Relaxed structures from a DFT study of these cases:
- tetrakis(dimethylamido)hafnium adsorbed on a full inhibitor layer of thiophene (bound by thiophene → C4H3S* + ½ H2; 4.7 per nm²) on bare Cu(111)
- the reaction Hf(NMe2)4 → C8H23HfN4* + H* (by C-H scission; Hf(NMe2)4 = tetrakis(dimethylamido)hafnium) at a full inhibitor layer of thiophene (bound by thiophene → C4H3S* + ½ H2; 4.7 per nm²) on bare Cu(111)
- tetrakis(dimethylamido)hafnium adsorbed on a full inhibitor layer of thiophene (bound by thiophene → C4H3S* + ½ H2; 4.7 per nm²), less one molecule per cell, on bare Cu(111)
- the reaction Hf(NMe2)4 → C8H23HfN4* + H* (by C-H scission; Hf(NMe2)4 = tetrakis(dimethylamido)hafnium) at a full inhibitor layer of thiophene (bound by thiophene → C4H3S* + ½ H2; 4.7 per nm²), less one molecule per cell, on bare Cu(111)
- the reaction Hf(NMe2)4 → Hf(NMe2)3* + NMe2* (Hf(NMe2)4 = tetrakis(dimethylamido)hafnium) at a full inhibitor layer of thiophene (bound by thiophene → C4H3S* + ½ H2; 4.7 per nm²), less one molecule per cell, on bare Cu(111)

They can include metastable forms and reference structures, such as a clean host or a free molecule. Learned potentials proposed many of the starting structures, and made any amorphous part.

A slab (C36Cu108H45HfN4S7), relaxed in r2SCAN+rVV10 with the first 54 atoms held:
201
Lattice="13.0813 0 0 -6.5407 11.3288 0 0 0 30" pbc="T T F"
Cu 2.907 0 6
Cu 7.267 0 6
Cu 11.628 0 6
Cu 0.727 1.259 6
Cu 5.087 1.259 6
Cu 9.448 1.259 6
Cu -1.454 2.518 6
Cu 2.907 2.518 6
Cu 7.267 2.518 6
Cu 0.727 3.776 6
Cu 5.087 3.776 6
Cu 9.448 3.776 6
Cu -1.454 5.035 6
Cu 2.907 5.035 6
Cu 7.267 5.035 6
Cu -3.634 6.294 6
Cu 0.727 6.294 6
Cu 5.087 6.294 6
Cu -1.454 7.553 6
Cu 2.907 7.553 6
Cu 7.267 7.553 6
Cu -3.634 8.811 6
Cu 0.727 8.811 6
Cu 5.087 8.811 6
Cu -5.814 10.07 6
Cu -1.453 10.07 6
Cu 2.907 10.07 6
Cu 1.454 0 8.056
Cu 5.814 0 8.056
Cu 10.174 0 8.056
Cu -0.727 1.259 8.056
Cu 3.634 1.259 8.056
Cu 7.994 1.259 8.056
Cu 1.454 2.518 8.056
Cu 5.814 2.518 8.056
Cu 10.174 2.518 8.056
Cu -0.727 3.776 8.056
Cu 3.634 3.776 8.056
Cu 7.994 3.776 8.056
Cu -2.907 5.035 8.056
Cu 1.454 5.035 8.056
Cu 5.814 5.035 8.056
Cu -0.727 6.294 8.056
Cu 3.634 6.294 8.056
Cu 7.994 6.294 8.056
Cu -2.907 7.553 8.056
Cu 1.454 7.553 8.056
Cu 5.814 7.553 8.056
Cu -5.087 8.811 8.056
Cu -0.727 8.811 8.056
Cu 3.634 8.811 8.056
Cu -2.907 10.07 8.056
Cu 1.454 10.07 8.056
Cu 5.814 10.07 8.056
Cu 2.165 1.236 10.083
Cu 6.526 1.244 10.084
Cu 10.889 1.282 10.123
Cu -0.018 2.485 10.108
Cu 4.362 2.495 10.068
Cu 8.725 2.48 10.132
Cu 2.176 3.774 10.051
Cu 6.523 3.755 10.089
Cu 10.902 3.772 10.09
Cu 4.396 5.029 10.141
Cu 8.719 5.023 10.069
Cu -0.01 5.052 10.126
Cu -2.173 6.274 10.125
Cu 2.175 6.292 10.074
Cu 6.541 6.296 10.075
Cu -0.01 7.529 10.114
Cu 4.34 7.521 10.145
Cu 8.698 7.568 10.128
Cu -2.192 8.793 10.083
Cu 2.201 8.805 10.128
Cu 6.538 8.809 10.113
Cu -0.028 10.045 10.08
Cu -4.357 10.056 10.139
Cu 4.341 10.054 10.094
Cu 2.178 11.313 10.081
Cu 6.536 11.317 10.089
Cu 4.333 0.001 10.2
Cu 2.892 2.536 12.024
Cu 0.765 3.765 12.036
Cu 11.619 0.001 12.055
Cu 7.286 2.478 12.114
Cu 9.414 3.768 12.109
Cu 2.931 5.007 12.056
Cu 7.27 4.985 12.057
Cu 9.418 6.25 12.065
Cu 0.712 8.814 12.065
Cu 5.042 8.837 12.115
Cu 0.662 11.289 12.052
Cu 2.864 0.055 12.236
Cu 0.682 1.248 12.173
Cu 9.429 1.21 12.231
Cu 5.104 1.282 12.23
Cu -1.45 2.53 12.223
Cu 5.047 3.724 12.194
Cu -1.464 4.999 12.216
Cu 5.155 6.247 12.223
Cu 0.767 6.278 12.225
Cu -1.429 7.517 12.161
Cu 2.885 7.52 12.23
Cu 7.249 7.549 12.191
Cu -3.631 8.794 12.192
Cu -1.465 10.025 12.172
Cu 2.87 10.081 12.218
Cu 7.218 10.055 12.157
C 1.716 0.328 13.841
C 6.134 6.978 13.848
C -2.477 8.809 13.806
C 9.307 0.033 13.869
C 5.273 2.63 13.883
C -1.584 3.613 13.885
C 1.861 6.719 13.883
H 1.495 2.46 14.298
H 0.329 4.465 14.494
H 7.985 6.015 14.5
H -2.056 10.841 14.496
H 4.81 11.02 14.539
C 1.238 1.439 14.559
S 6.641 3.399 14.638
S -2.294 7.258 14.602
H 0.921 8.552 14.596
S 7.789 0.075 14.735
H 3.603 1.515 14.721
S 2.708 5.437 14.731
S 4.983 7.973 14.695
C -2.007 9.778 14.701
S -5.339 10.233 14.721
S 9.99 3.422 14.75
C -0.694 4.233 14.762
C 7.138 6.639 14.761
C 1.47 7.649 14.847
C 3.761 11.077 14.807
C 4.52 2.053 14.906
C 0.492 1.138 15.723
C -1.521 9.278 15.929
C -6.149 11.121 15.943
C -1.215 4.546 16.037
C -1.606 7.914 16.025
C 6.965 7.16 16.061
C 3.306 10.879 16.124
C 5.04 2.224 16.208
C 6.204 2.951 16.228
C 10.55 4.184 16.177
C 1.842 7.339 16.173
C 5.822 7.911 16.184
C 1.944 11.018 16.243
C 2.529 6.155 16.271
H 0.055 1.894 16.364
H -1.137 9.913 16.72
H -0.635 5.014 16.822
H -1.307 7.272 16.839
H 6.446 10.612 16.761
H 7.655 6.976 16.876
H 1.621 7.976 17.021
H 3.955 10.657 16.963
H 4.551 1.843 17.098
H 6.795 3.254 17.081
H 9.924 4.289 17.052
H 2.957 5.696 17.15
H 5.421 8.378 17.073
H 1.341 10.939 17.136
H 1.385 3.527 17.671
H 9.018 2.022 17.788
H 10.752 1.829 18.007
H -3.211 7.246 18.163
C 9.804 1.89 18.547
H 1.023 5.04 18.505
H 0.462 1.38 18.686
C 1.204 3.974 18.66
H 9.028 5.831 18.817
H 9.62 0.916 19.031
H -0.789 7.659 19.035
C -3.329 6.614 19.054
H 2.135 3.871 19.24
N 0.084 3.366 19.337
N 9.819 2.972 19.505
H 7.726 3.284 19.542
N -2.078 6.023 19.477
C 0.295 1.957 19.608
H -3.764 7.248 19.844
C -1.1 7.018 19.874
Hf -1.664 4.113 20.044
H -0.581 1.522 20.108
C 8.566 3.074 20.222
H 1.164 1.789 20.263
H -0.194 6.536 20.265
H -1.484 7.678 20.666
H 8.323 2.146 20.763
H 8.6 3.883 20.959
N -1.577 4.201 22.085
H -3.072 5.675 22.195
H -0.041 2.793 22.352
C -0.701 3.434 22.942
C -2.447 5.064 22.855
H 9.965 4.492 23.516
H -1.874 5.753 23.494
H -1.266 2.789 23.633
H -0.063 4.086 23.559

A slab (C36Cu108H45HfN4S7), relaxed in r2SCAN+rVV10 with the first 54 atoms held:
201
Lattice="13.0813 0 0 -6.5407 11.3288 0 0 0 30" pbc="T T F"
Cu 2.907 0 6
Cu 7.267 0 6
Cu 11.628 0 6
Cu 0.727 1.259 6
Cu 5.087 1.259 6
Cu 9.448 1.259 6
Cu -1.454 2.518 6
Cu 2.907 2.518 6
Cu 7.267 2.518 6
Cu 0.727 3.776 6
Cu 5.087 3.776 6
Cu 9.448 3.776 6
Cu -1.454 5.035 6
Cu 2.907 5.035 6
Cu 7.267 5.035 6
Cu -3.634 6.294 6
Cu 0.727 6.294 6
Cu 5.087 6.294 6
Cu -1.454 7.553 6
Cu 2.907 7.553 6
Cu 7.267 7.553 6
Cu -3.634 8.811 6
Cu 0.727 8.811 6
Cu 5.087 8.811 6
Cu -5.814 10.07 6
Cu -1.453 10.07 6
Cu 2.907 10.07 6
Cu 1.454 0 8.056
Cu 5.814 0 8.056
Cu 10.174 0 8.056
Cu -0.727 1.259 8.056
Cu 3.634 1.259 8.056
Cu 7.994 1.259 8.056
Cu 1.454 2.518 8.056
Cu 5.814 2.518 8.056
Cu 10.174 2.518 8.056
Cu -0.727 3.776 8.056
Cu 3.634 3.776 8.056
Cu 7.994 3.776 8.056
Cu -2.907 5.035 8.056
Cu 1.454 5.035 8.056
Cu 5.814 5.035 8.056
Cu -0.727 6.294 8.056
Cu 3.634 6.294 8.056
Cu 7.994 6.294 8.056
Cu -2.907 7.553 8.056
Cu 1.454 7.553 8.056
Cu 5.814 7.553 8.056
Cu -5.087 8.811 8.056
Cu -0.727 8.811 8.056
Cu 3.634 8.811 8.056
Cu -2.907 10.07 8.056
Cu 1.454 10.07 8.056
Cu 5.814 10.07 8.056
Cu 13.047 0.001 10.133
Cu 2.162 1.229 10.067
Cu 6.532 1.236 10.076
Cu 10.905 1.269 10.126
Cu -0.017 2.479 10.123
Cu 4.365 2.483 10.092
Cu 6.532 3.736 10.083
Cu 2.17 3.753 10.057
Cu 10.894 3.761 10.082
Cu -0.008 5.037 10.122
Cu 4.388 5.039 10.117
Cu 8.715 5.022 10.058
Cu -2.177 6.267 10.115
Cu 2.173 6.276 10.077
Cu 6.532 6.292 10.075
Cu -0.014 7.518 10.105
Cu 4.328 7.528 10.147
Cu 8.695 7.566 10.116
Cu -2.192 8.788 10.075
Cu 2.192 8.787 10.097
Cu 6.524 8.791 10.087
Cu -0.031 10.04 10.083
Cu -4.354 10.061 10.112
Cu 4.36 10.057 10.11
Cu 2.192 11.315 10.093
Cu 8.709 2.472 10.15
Cu -2.198 11.322 10.185
Cu 7.258 4.984 12.03
Cu 0.711 11.266 12.045
Cu 2.912 2.51 12.056
Cu 0.775 3.762 12.066
Cu 5.06 3.753 12.129
Cu 9.39 3.793 12.087
Cu 2.929 4.971 12.054
Cu 9.414 6.265 12.058
Cu -1.439 7.529 12.145
Cu 0.709 8.806 12.06
Cu 5.072 8.811 12.14
Cu 2.894 9.996 12.136
Cu 7.229 10.033 12.068
Cu 2.875 0.05 12.206
Cu 9.472 1.249 12.209
Cu 0.741 1.255 12.22
Cu 5.116 1.253 12.236
Cu 7.274 2.439 12.198
Cu -1.425 2.57 12.207
Cu -1.462 5.015 12.195
Cu 0.756 6.268 12.215
Cu 5.121 6.253 12.218
Cu 2.857 7.492 12.23
Cu 7.26 7.54 12.18
Cu -3.642 8.814 12.173
Cu -1.468 10.014 12.179
Cu 5.054 11.322 12.206
C 10.17 0.378 13.849
C 6.004 7.056 13.818
C -2.541 8.787 13.82
C 1.832 0.743 13.865
C 6.255 2.143 13.875
C -1.621 3.685 13.856
C 1.803 6.817 13.895
H 7.858 6.037 14.389
S 2.432 10.63 14.539
H 2.826 2.543 14.614
S 5.845 3.674 14.613
S 9.877 3.686 14.617
H 0.344 4.26 14.605
C 7.1 6.771 14.644
S -2.385 7.224 14.586
H 0.486 8.402 14.609
H -2.367 10.811 14.615
H 6.341 0.127 14.683
H 11.98 1.249 14.693
S 5.007 8.21 14.669
S -5.388 10.693 14.682
C 11.138 0.583 14.834
C 2.338 1.601 14.849
C -0.72 4.179 14.8
S 2.73 5.604 14.751
C -2.266 9.748 14.796
C 6.116 1.168 14.863
C 1.154 7.584 14.865
C 7.118 7.462 15.875
C -1.292 4.573 16.03
C 6.039 8.292 16.034
C 3.235 10.464 16.042
C 4.377 11.22 16.044
C 5.676 1.64 16.12
C 5.467 2.995 16.142
C 10.429 4.392 16.073
C -1.953 7.861 16.115
C -1.934 9.232 16.068
C 2.173 1.145 16.172
C 1.406 7.21 16.201
C -5.005 11.256 16.245
C 2.257 6.136 16.302
H 7.899 7.341 16.615
H 2.824 9.854 16.833
H 9.753 4.589 16.895
H -0.719 4.983 16.85
H -1.754 7.206 16.949
H 5.786 8.909 16.883
H -1.716 9.855 16.928
H 5.042 11.297 16.896
H 5.533 1.003 16.984
H 2.52 1.688 17.043
H 5.157 3.615 16.971
H 0.971 7.713 17.057
H -5.232 10.674 17.127
H 8.415 2.287 17.245
H 2.626 5.659 17.198
H 10.119 1.978 17.563
H 0.968 3.702 17.762
C 9.142 2.064 18.041
H -0.262 1.582 18.1
H -3.624 7.513 18.32
H 8.876 1.077 18.452
H 8.55 6.022 18.632
C 0.713 3.976 18.798
H 0.634 5.066 18.839
H 7.095 3.549 18.942
C -0.451 1.913 19.133
N 9.153 3.088 19.063
C -3.826 6.733 19.069
N -0.518 3.359 19.223
H -1.275 7.696 19.333
H 1.561 3.676 19.435
H 11.687 1.453 19.458
N -2.617 6.056 19.481
C 7.852 3.242 19.68
H 0.347 1.499 19.769
Hf -2.319 4.07 19.834
H 8.754 7.229 19.917
H 7.501 2.305 20.141
C -1.655 6.968 20.066
H 7.876 4.004 20.467
H -0.791 6.422 20.462
H -2.086 7.541 20.902
N 10.714 3.935 21.874
H -0.823 2.529 22.069
H 9.197 5.377 22.057
C -1.535 3.079 22.688
C 9.785 4.696 22.68
H 9.082 4.048 23.226
H 10.952 2.344 23.254
H -0.956 3.658 23.425
H -2.773 5.31 23.43

A slab (C28Cu108H21S7), relaxed in r2SCAN+rVV10 with the first 54 atoms held:
164
Lattice="13.0813 0 0 -6.5407 11.3288 0 0 0 25" pbc="T T F"
Cu 2.907 0 6
Cu 7.267 0 6
Cu 11.628 0 6
Cu 0.727 1.259 6
Cu 5.087 1.259 6
Cu 9.448 1.259 6
Cu -1.454 2.518 6
Cu 2.907 2.518 6
Cu 7.267 2.518 6
Cu 0.727 3.776 6
Cu 5.087 3.776 6
Cu 9.448 3.776 6
Cu -1.454 5.035 6
Cu 2.907 5.035 6
Cu 7.267 5.035 6
Cu -3.634 6.294 6
Cu 0.727 6.294 6
Cu 5.087 6.294 6
Cu -1.454 7.553 6
Cu 2.907 7.553 6
Cu 7.267 7.553 6
Cu -3.634 8.811 6
Cu 0.727 8.811 6
Cu 5.087 8.811 6
Cu -5.814 10.07 6
Cu -1.453 10.07 6
Cu 2.907 10.07 6
Cu 1.454 0 8.056
Cu 5.814 0 8.056
Cu 10.174 0 8.056
Cu -0.727 1.259 8.056
Cu 3.634 1.259 8.056
Cu 7.994 1.259 8.056
Cu 1.454 2.518 8.056
Cu 5.814 2.518 8.056
Cu 10.174 2.518 8.056
Cu -0.727 3.776 8.056
Cu 3.634 3.776 8.056
Cu 7.994 3.776 8.056
Cu -2.907 5.035 8.056
Cu 1.454 5.035 8.056
Cu 5.814 5.035 8.056
Cu -0.727 6.294 8.056
Cu 3.634 6.294 8.056
Cu 7.994 6.294 8.056
Cu -2.907 7.553 8.056
Cu 1.454 7.553 8.056
Cu 5.814 7.553 8.056
Cu -5.087 8.811 8.056
Cu -0.727 8.811 8.056
Cu 3.634 8.811 8.056
Cu -2.907 10.07 8.056
Cu 1.454 10.07 8.056
Cu 5.814 10.07 8.056
Cu 13.051 0.004 10.136
Cu 2.163 1.233 10.067
Cu 6.532 1.24 10.078
Cu 10.909 1.275 10.132
Cu -0.015 2.484 10.129
Cu 4.365 2.489 10.091
Cu 8.708 2.47 10.141
Cu 6.533 3.741 10.085
Cu 2.169 3.759 10.058
Cu 10.9 3.766 10.08
Cu -0.008 5.046 10.125
Cu 4.389 5.045 10.12
Cu 8.716 5.029 10.055
Cu -2.173 6.273 10.126
Cu 2.173 6.282 10.08
Cu 6.533 6.297 10.081
Cu -0.017 7.524 10.112
Cu 8.697 7.569 10.123
Cu -2.192 8.794 10.078
Cu 2.194 8.791 10.097
Cu 6.528 8.794 10.089
Cu -0.026 10.046 10.081
Cu -4.348 10.06 10.121
Cu 4.367 10.062 10.113
Cu 2.196 11.319 10.094
Cu 4.344 -0.001 10.187
Cu 4.33 7.534 10.154
Cu 7.264 4.987 12.034
Cu 0.724 11.274 12.047
Cu 2.912 2.519 12.052
Cu 0.773 3.774 12.065
Cu 5.061 3.762 12.127
Cu 9.392 3.786 12.06
Cu 2.928 4.98 12.054
Cu 9.41 6.258 12.065
Cu 0.713 8.817 12.059
Cu 5.077 8.821 12.146
Cu 2.899 10.003 12.13
Cu 7.237 10.037 12.07
Cu 11.601 0.007 12.22
Cu 2.882 0.052 12.209
Cu 0.744 1.264 12.218
Cu 5.118 1.26 12.233
Cu 9.483 1.26 12.212
Cu 7.281 2.445 12.199
Cu -1.431 2.595 12.222
Cu -1.469 5.026 12.215
Cu 0.75 6.278 12.222
Cu 5.121 6.263 12.23
Cu 2.856 7.501 12.237
Cu 7.261 7.545 12.19
Cu -1.447 7.551 12.163
Cu -3.631 8.803 12.198
Cu -1.458 10.031 12.171
C 5.985 7.091 13.833
C -2.513 8.691 13.842
C 10.223 0.413 13.857
C 1.842 0.751 13.858
C 6.25 2.145 13.868
C -1.57 3.791 13.882
C 1.795 6.836 13.898
H 7.836 6.076 14.416
H 2.839 2.55 14.607
S 5.863 3.679 14.614
H 0.465 4.092 14.604
H 0.491 8.434 14.604
H -2.37 10.74 14.579
S 2.467 10.695 14.56
H 6.314 0.124 14.663
H 12.008 1.325 14.712
S 9.975 3.757 14.715
C 7.078 6.811 14.665
S -2.36 7.154 14.662
S 4.984 8.247 14.68
S -5.387 10.707 14.676
C 6.102 1.167 14.85
C 2.347 1.61 14.843
C -0.59 4.031 14.848
S 2.715 5.622 14.759
C -2.266 9.684 14.796
C 11.157 0.672 14.859
C 1.152 7.613 14.864
C 7.092 7.509 15.894
C 6.012 8.338 16.046
C 10.898 0.05 16.1
C 5.676 1.64 16.112
C 5.49 2.998 16.142
C -1.961 9.211 16.091
C 3.219 10.614 16.097
C 2.172 1.159 16.166
C -1.067 4.191 16.165
C 1.405 7.245 16.202
C -1.972 7.842 16.177
C -5.01 11.273 16.239
C 10.647 4.075 16.253
C 2.245 6.164 16.308
H 7.871 7.389 16.638
H 5.754 8.962 16.889
H -1.765 9.863 16.934
H 2.78 10.047 16.904
H 11.53 0.184 16.969
H 5.526 1 16.973
H 2.513 1.706 17.036
H 5.202 3.619 16.977
H -0.423 4.379 17.016
H -1.771 7.214 17.032
H 10.022 4.136 17.132
H 0.973 7.754 17.055
H -5.249 10.695 17.12
H 2.609 5.688 17.207

A slab (C28Cu108H21S7), relaxed in r2SCAN+rVV10 with the first 54 atoms held:
164
Lattice="13.0813 0 0 -6.5407 11.3288 0 0 0 25" pbc="T T F"
Cu 2.907 0 6
Cu 7.267 0 6
Cu 11.628 0 6
Cu 0.727 1.259 6
Cu 5.087 1.259 6
Cu 9.448 1.259 6
Cu -1.454 2.518 6
Cu 2.907 2.518 6
Cu 7.267 2.518 6
Cu 0.727 3.776 6
Cu 5.087 3.776 6
Cu 9.448 3.776 6
Cu -1.454 5.035 6
Cu 2.907 5.035 6
Cu 7.267 5.035 6
Cu -3.634 6.294 6
Cu 0.727 6.294 6
Cu 5.087 6.294 6
Cu -1.454 7.553 6
Cu 2.907 7.553 6
Cu 7.267 7.553 6
Cu -3.634 8.811 6
Cu 0.727 8.811 6
Cu 5.087 8.811 6
Cu -5.814 10.07 6
Cu -1.453 10.07 6
Cu 2.907 10.07 6
Cu 1.454 0 8.056
Cu 5.814 0 8.056
Cu 10.174 0 8.056
Cu -0.727 1.259 8.056
Cu 3.634 1.259 8.056
Cu 7.994 1.259 8.056
Cu 1.454 2.518 8.056
Cu 5.814 2.518 8.056
Cu 10.174 2.518 8.056
Cu -0.727 3.776 8.056
Cu 3.634 3.776 8.056
Cu 7.994 3.776 8.056
Cu -2.907 5.035 8.056
Cu 1.454 5.035 8.056
Cu 5.814 5.035 8.056
Cu -0.727 6.294 8.056
Cu 3.634 6.294 8.056
Cu 7.994 6.294 8.056
Cu -2.907 7.553 8.056
Cu 1.454 7.553 8.056
Cu 5.814 7.553 8.056
Cu -5.087 8.811 8.056
Cu -0.727 8.811 8.056
Cu 3.634 8.811 8.056
Cu -2.907 10.07 8.056
Cu 1.454 10.07 8.056
Cu 5.814 10.07 8.056
Cu 2.161 1.234 10.078
Cu 6.529 1.252 10.081
Cu 10.892 1.283 10.127
Cu -0.016 2.481 10.111
Cu 4.358 2.5 10.069
Cu 8.719 2.477 10.137
Cu -2.179 3.773 10.089
Cu 2.167 3.771 10.053
Cu 6.521 3.756 10.092
Cu -0.014 5.05 10.126
Cu 4.389 5.029 10.146
Cu 8.72 5.027 10.069
Cu -2.171 6.275 10.138
Cu 2.172 6.291 10.075
Cu 6.534 6.296 10.081
Cu -0.018 7.531 10.125
Cu 4.334 7.525 10.146
Cu 8.694 7.56 10.133
Cu -2.194 8.795 10.073
Cu 2.204 8.806 10.132
Cu 6.537 8.804 10.115
Cu -4.349 10.041 10.147
Cu -0.01 10.049 10.065
Cu 4.348 10.05 10.096
Cu 2.186 11.316 10.082
Cu 6.539 11.311 10.091
Cu 4.327 0.012 10.161
Cu 2.886 2.525 12.022
Cu 0.755 3.757 12.048
Cu 0.683 11.312 12.047
Cu 11.634 0.003 12.059
Cu 7.284 2.483 12.142
Cu 9.41 3.765 12.095
Cu 2.909 4.994 12.056
Cu 7.266 4.992 12.052
Cu 9.407 6.243 12.08
Cu 0.713 8.838 12.07
Cu 5.055 8.834 12.127
Cu -1.45 10.072 12.082
Cu 2.884 0.033 12.22
Cu 0.701 1.233 12.182
Cu 9.441 1.214 12.237
Cu 5.105 1.273 12.202
Cu -1.434 2.544 12.223
Cu 5.038 3.723 12.204
Cu -1.475 5.01 12.232
Cu 5.124 6.246 12.219
Cu 0.744 6.277 12.21
Cu 2.854 7.521 12.235
Cu 7.241 7.541 12.211
Cu -1.449 7.571 12.195
Cu -3.605 8.768 12.224
Cu 7.24 10.045 12.152
Cu 2.892 10.086 12.219
C 1.744 0.302 13.835
C 5.962 7.061 13.846
C -2.397 8.514 13.84
C 5.335 2.631 13.866
C -1.519 3.665 13.893
C 1.838 6.723 13.877
C 2.94 11.263 13.876
H 1.619 2.425 14.355
H -1.786 10.549 14.384
H 11.562 0.071 14.522
C 1.385 1.402 14.63
S 6.72 3.361 14.633
H 0.405 4.432 14.574
H 7.758 6.044 14.552
H 0.597 8.364 14.599
H 3.76 1.351 14.657
S 10.056 3.405 14.736
S 2.754 5.494 14.729
S 4.843 8.137 14.65
C -1.952 9.524 14.705
S -5.244 10.195 14.727
C 10.516 0.021 14.809
C -0.615 4.171 14.827
C 6.938 6.713 14.783
S -2.57 7.071 14.802
S 1.444 11.234 14.777
C 4.668 1.9 14.852
C 1.236 7.524 14.85
C 0.783 1.083 15.868
C -1.768 9.132 16.044
C 5.261 1.937 16.134
C -1.124 4.339 16.132
C 6.772 7.283 16.064
C 5.667 8.092 16.146
C -5.878 11.062 16.06
C 10.11 0.054 16.157
C 6.397 2.705 16.178
C 10.639 3.971 16.24
C 1.513 7.164 16.185
C 8.743 0.003 16.302
C 2.329 6.064 16.283
C -2.074 7.809 16.256
H 0.463 1.828 16.586
H -1.434 9.806 16.824
H 7.441 7.093 16.894
H 6.81 10.541 16.919
H 10.797 0.139 16.99
H 4.843 1.432 16.997
H 7.029 2.922 17.026
H -0.533 4.723 16.955
H 1.125 7.701 17.041
H 5.275 8.615 17.006
H 10.012 3.975 17.121
H 8.166 0.019 17.215
H 2.71 5.587 17.174
H -2.006 7.244 17.174

A slab (C28Cu108H21S7), relaxed in r2SCAN+rVV10 with the first 54 atoms held:
164
Lattice="13.0813 0 0 -6.5407 11.3288 0 0 0 25" pbc="T T F"
Cu 2.907 0 6
Cu 7.267 0 6
Cu 11.628 0 6
Cu 0.727 1.259 6
Cu 5.087 1.259 6
Cu 9.448 1.259 6
Cu -1.454 2.518 6
Cu 2.907 2.518 6
Cu 7.267 2.518 6
Cu 0.727 3.776 6
Cu 5.087 3.776 6
Cu 9.448 3.776 6
Cu -1.454 5.035 6
Cu 2.907 5.035 6
Cu 7.267 5.035 6
Cu -3.634 6.294 6
Cu 0.727 6.294 6
Cu 5.087 6.294 6
Cu -1.454 7.553 6
Cu 2.907 7.553 6
Cu 7.267 7.553 6
Cu -3.634 8.811 6
Cu 0.727 8.811 6
Cu 5.087 8.811 6
Cu -5.814 10.07 6
Cu -1.453 10.07 6
Cu 2.907 10.07 6
Cu 1.454 0 8.056
Cu 5.814 0 8.056
Cu 10.174 0 8.056
Cu -0.727 1.259 8.056
Cu 3.634 1.259 8.056
Cu 7.994 1.259 8.056
Cu 1.454 2.518 8.056
Cu 5.814 2.518 8.056
Cu 10.174 2.518 8.056
Cu -0.727 3.776 8.056
Cu 3.634 3.776 8.056
Cu 7.994 3.776 8.056
Cu -2.907 5.035 8.056
Cu 1.454 5.035 8.056
Cu 5.814 5.035 8.056
Cu -0.727 6.294 8.056
Cu 3.634 6.294 8.056
Cu 7.994 6.294 8.056
Cu -2.907 7.553 8.056
Cu 1.454 7.553 8.056
Cu 5.814 7.553 8.056
Cu -5.087 8.811 8.056
Cu -0.727 8.811 8.056
Cu 3.634 8.811 8.056
Cu -2.907 10.07 8.056
Cu 1.454 10.07 8.056
Cu 5.814 10.07 8.056
Cu 4.364 0.005 10.114
Cu 13.069 0.008 10.132
Cu 2.168 1.236 10.079
Cu 6.537 1.245 10.09
Cu 10.924 1.267 10.138
Cu -0.016 2.495 10.106
Cu 4.342 2.484 10.131
Cu 8.705 2.497 10.125
Cu 2.18 3.742 10.088
Cu 6.54 3.755 10.091
Cu 10.898 3.762 10.086
Cu -0.006 5.042 10.133
Cu 8.716 5.026 10.078
Cu 4.377 5.058 10.105
Cu -2.173 6.269 10.126
Cu 2.169 6.279 10.083
Cu 6.53 6.289 10.081
Cu -0.026 7.523 10.128
Cu 4.328 7.535 10.141
Cu 8.696 7.554 10.121
Cu -2.191 8.785 10.064
Cu 2.189 8.79 10.084
Cu 6.535 8.789 10.098
Cu -4.346 10.05 10.119
Cu 0.003 10.051 10.08
Cu 4.365 10.079 10.086
Cu 2.177 11.323 10.098
Cu 9.467 1.239 12.117
Cu 0.758 3.779 12.072
Cu 5.06 3.781 12.079
Cu 9.395 3.77 12.099
Cu 2.934 4.973 12.067
Cu 7.265 5.005 12.087
Cu 9.417 6.248 12.076
Cu 0.718 8.807 12.075
Cu 5.065 8.826 12.084
Cu -1.44 10.047 12.054
Cu 2.886 10.047 12.093
Cu 7.281 10.024 12.085
Cu -3.593 11.303 12.119
Cu 0.729 11.266 12.137
Cu 5.125 1.226 12.216
Cu 0.747 1.268 12.174
Cu 2.91 2.451 12.223
Cu 7.23 2.512 12.201
Cu -1.43 2.567 12.225
Cu -1.477 5.019 12.212
Cu 0.756 6.271 12.227
Cu 5.096 6.325 12.237
Cu 2.857 7.536 12.207
Cu 7.258 7.503 12.21
Cu -1.475 7.562 12.206
Cu -3.616 8.78 12.208
Cu 5.099 11.321 12.221
C 1.82 1.477 13.845
C 6.49 1.678 13.845
C -1.611 3.762 13.867
C 6.278 6.734 13.867
C 1.765 6.962 13.88
C -2.486 8.288 13.852
C 4.727 11.115 14.097
H -1.607 10.198 14.472
S 7.642 0.564 14.55
H 4.654 2.559 14.634
S 9.956 3.328 14.627
H 0.2 8.322 14.557
H 6.32 8.796 14.586
S -4.606 11.24 14.614
H 1.928 3.495 14.653
H 0.188 4.703 14.663
S 6.499 5.21 14.695
S 3.745 9.798 14.661
C 5.484 1.881 14.794
S 2.943 6.019 14.764
S -3.126 6.957 14.772
C 1.012 7.659 14.829
C 6.406 7.743 14.825
C -2.046 9.249 14.77
C 1.946 2.433 14.855
C -0.8 4.31 14.864
H -0.773 1.392 15.122
C 11.678 0.514 15.202
C 6.774 0.377 16.017
C 5.647 1.156 16
C 6.653 7.294 16.14
C -2.229 8.908 16.124
C 2.133 0.544 16.189
C 2.113 1.916 16.157
C 10.423 3.863 16.181
C -1.378 4.357 16.15
C 6.733 5.927 16.232
C 1.367 7.424 16.173
C 2.414 6.542 16.302
C -2.813 7.673 16.286
C 3.873 10.232 16.317
C 11.206 0.018 16.44
H 4.952 1.221 16.827
H 0.616 11.081 16.811
H -1.939 9.549 16.947
H 2.204 2.538 17.04
H 9.762 3.757 17.029
H -0.865 4.752 17.019
H 0.867 7.89 17.013
H 6.761 7.963 16.985
H -4.315 11.219 17.044
H 6.89 5.321 17.112
H 3.406 9.639 17.088
H 2.906 6.209 17.204
H -3.063 7.165 17.205
H 11.449 0.471 17.394
